Relaxed structures from a DFT study of these cases:
- cleavage on the (110) plane of PtAl2 (Fm-3m); fluorite-type structure
- the (110) surface of PtAl2 (Fm-3m); fluorite-type structure, cut between atomic planes 2.09 Å apart, with Pt and Al outermost on both sides

They can include metastable forms, forms that only their symmetry keeps from distorting, and reference structures, such as a clean host or a free molecule. Many lattices were held, and may come from another functional. Learned potentials proposed many of the starting structures, and made any amorphous part.

A slab (16 Al and 8 Pt atoms), relaxed in r2SCAN with the first 9 atoms held:
24
Lattice="4.1712 0 0 0 5.899 0 0 0 29.2" pbc="T T F"
Al 0 1.475 12.507
Pt 2.086 2.949 12.507
Al 0 4.424 12.507
Pt 0 0 14.592
Al 2.086 1.475 14.592
Al 2.086 4.424 14.592
Al 0 1.475 16.678
Pt 2.086 2.949 16.678
Al 0 4.424 16.678
Pt 0 5.714 6.472
Al 2.086 0.995 6.629
Pt 2.086 2.866 8.319
Al 0 1.439 8.355
Al 0 4.321 8.436
Pt 0 0.007 10.419
Al 2.086 1.479 10.418
Al 2.086 4.419 10.413
Al 2.086 1.5 18.72
Al 2.086 4.403 18.719
Pt 0 0.001 18.825
Al 0 1.587 20.808
Al 0 4.312 20.801
Pt 2.086 2.952 20.868
Al 2.086 5.894 21.247

A slab (16 Al and 8 Pt atoms), relaxed in r2SCAN with the first 9 atoms held:
24
Lattice="4.1712 0 0 0 5.899 0 0 0 29.2" pbc="T T F"
Al 0 1.475 12.507
Pt 2.086 2.949 12.507
Al 0 4.424 12.507
Pt 0 0 14.592
Al 2.086 1.475 14.592
Al 2.086 4.424 14.592
Al 0 1.475 16.678
Pt 2.086 2.949 16.678
Al 0 4.424 16.678
Pt 0 0 6.535
Al 0 1.471 8.309
Al 0 4.428 8.309
Pt 2.086 2.949 8.441
Pt 0 0 10.432
Al 2.086 1.478 10.431
Al 2.086 4.421 10.431
Pt 0 0 18.748
Al 2.086 1.491 18.777
Al 2.086 4.407 18.777
Al 0 1.462 20.781
Al 0 4.437 20.781
Pt 2.086 2.949 21.003
Al 2.086 1.275 22.773
Al 2.086 4.624 22.773

A slab (16 Al and 8 Pt atoms), relaxed in r2SCAN with the first 9 atoms held:
24
Lattice="4.1712 0 0 0 5.899 0 0 0 29.2" pbc="T T F"
Al 0.001 1.474 12.507
Pt 2.086 2.949 12.507
Al 0.001 4.423 12.507
Al 2.086 1.474 14.592
Al 2.086 4.423 14.592
Pt 0.001 5.898 14.592
Al 0.001 1.474 16.678
Pt 2.086 2.949 16.678
Al 0.001 4.423 16.678
Al 0.001 1.484 8.164
Al 0.001 4.413 8.164
Pt 2.086 2.949 8.308
Pt 2.086 5.898 8.368
Al 2.086 1.514 10.445
Al 2.086 4.384 10.445
Pt 0.001 5.898 10.449
Pt 0.001 5.898 18.743
Al 2.086 1.49 18.783
Al 2.086 4.407 18.783
Al 0.001 1.457 20.781
Al 0.001 4.44 20.781
Pt 2.086 2.949 21.012
Al 2.086 1.266 22.761
Al 2.086 4.631 22.761

A slab (16 Al and 8 Pt atoms), relaxed in r2SCAN with the first 6 atoms held:
24
Lattice="4.1712 0 0 0 5.899 0 0 0 27.1" pbc="T T F"
Al 4.17 1.476 12.506
Pt 2.085 2.95 12.506
Al 4.17 4.425 12.506
Pt 4.17 0.001 14.592
Al 2.085 1.476 14.592
Al 2.085 4.425 14.592
Al 2.082 1.395 6.328
Al 2.082 4.499 6.331
Pt 4.167 5.896 6.317
Al 4.169 1.457 8.343
Pt 2.083 2.947 8.29
Al 4.17 4.438 8.345
Al 2.084 1.487 10.417
Al 2.084 4.409 10.414
Pt 4.17 5.898 10.41
Al 0 1.464 16.681
Pt 2.085 2.952 16.689
Al 4.171 4.442 16.685
Pt 0 0.005 18.808
Al 2.086 1.494 18.755
Al 2.085 4.412 18.754
Al 0.001 1.557 20.77
Pt 2.088 2.954 20.781
Al 0.002 4.351 20.768

A slab (32 Al and 16 Pt atoms), relaxed in r2SCAN with the first 12 atoms held:
48
Lattice="4.1712 0 0 0 11.7979 0 0 0 27.1" pbc="T T F"
Al 0 1.475 12.507
Pt 2.086 2.949 12.507
Al 0 4.424 12.507
Al 0 7.374 12.507
Pt 2.086 8.848 12.507
Al 0 10.323 12.507
Pt 0 0 14.592
Al 2.086 1.475 14.592
Al 2.086 4.424 14.592
Pt 0 5.899 14.592
Al 2.086 7.374 14.592
Al 2.086 10.323 14.592
Pt 0 0 6.314
Al 2.086 1.398 6.328
Al 2.086 4.501 6.328
Pt 0 5.899 6.314
Al 2.086 7.297 6.328
Al 2.086 10.4 6.328
Al 0 1.459 8.342
Pt 2.086 2.949 8.289
Al 0 4.44 8.342
Al 0 7.357 8.342
Pt 2.086 8.848 8.289
Al 0 10.339 8.342
Pt 0 0 10.41
Al 2.086 1.49 10.415
Al 2.086 4.409 10.415
Pt 0 5.899 10.41
Al 2.086 7.389 10.415
Al 2.086 10.308 10.415
Al 0 1.46 16.684
Pt 2.086 2.949 16.69
Al 0 4.439 16.684
Al 0 7.359 16.684
Pt 2.086 8.848 16.69
Al 0 10.338 16.684
Pt 0 0 18.811
Al 2.086 1.491 18.757
Al 2.086 4.408 18.757
Pt 0 5.899 18.811
Al 2.086 7.39 18.757
Al 2.086 10.307 18.757
Al 0 1.552 20.771
Pt 2.086 2.949 20.785
Al 0 4.347 20.771
Al 0 7.451 20.771
Pt 2.086 8.848 20.785
Al 0 10.246 20.771

A slab (32 Al and 16 Pt atoms), relaxed in r2SCAN with the first 18 atoms held:
48
Lattice="4.1712 0 0 0 11.7979 0 0 0 29.2" pbc="T T F"
Pt 0 -0.001 12.506
Al 2.086 1.474 12.506
Al 2.086 4.424 12.506
Pt 0 5.898 12.506
Al 2.086 7.373 12.506
Al 2.086 10.323 12.506
Al 0 1.474 14.592
Pt 2.086 2.949 14.592
Al 0 4.424 14.592
Al 0 7.373 14.592
Pt 2.086 8.848 14.592
Al 0 10.323 14.592
Pt 0 -0.001 16.678
Al 2.086 1.474 16.678
Al 2.086 4.424 16.678
Pt 0 5.898 16.678
Al 2.086 7.373 16.678
Al 2.086 10.323 16.678
Pt 2.086 2.949 6.283
Al 0 1.569 6.399
Al 0 4.329 6.399
Al 2.086 1.487 8.313
Al 2.086 4.41 8.313
Pt 0 0.034 8.362
Pt 0 5.864 8.362
Al 2.086 7.236 8.506
Al 2.086 10.46 8.506
Al 0 1.463 10.419
Pt 2.086 2.949 10.392
Al 0 4.434 10.419
Al 0 7.381 10.443
Pt 2.086 8.848 10.395
Al 0 10.315 10.443
Al 0 1.482 18.741
Al 0 4.416 18.741
Pt 2.086 2.949 18.789
Al 0 7.362 18.765
Pt 2.086 8.848 18.792
Al 0 10.333 18.765
Al 2.086 1.337 20.678
Al 2.086 4.561 20.678
Pt 0 5.933 20.822
Pt 0 11.763 20.822
Al 2.086 7.386 20.871
Al 2.086 10.309 20.871
Al 0 7.468 22.785
Al 0 10.227 22.785
Pt 2.086 8.848 22.901
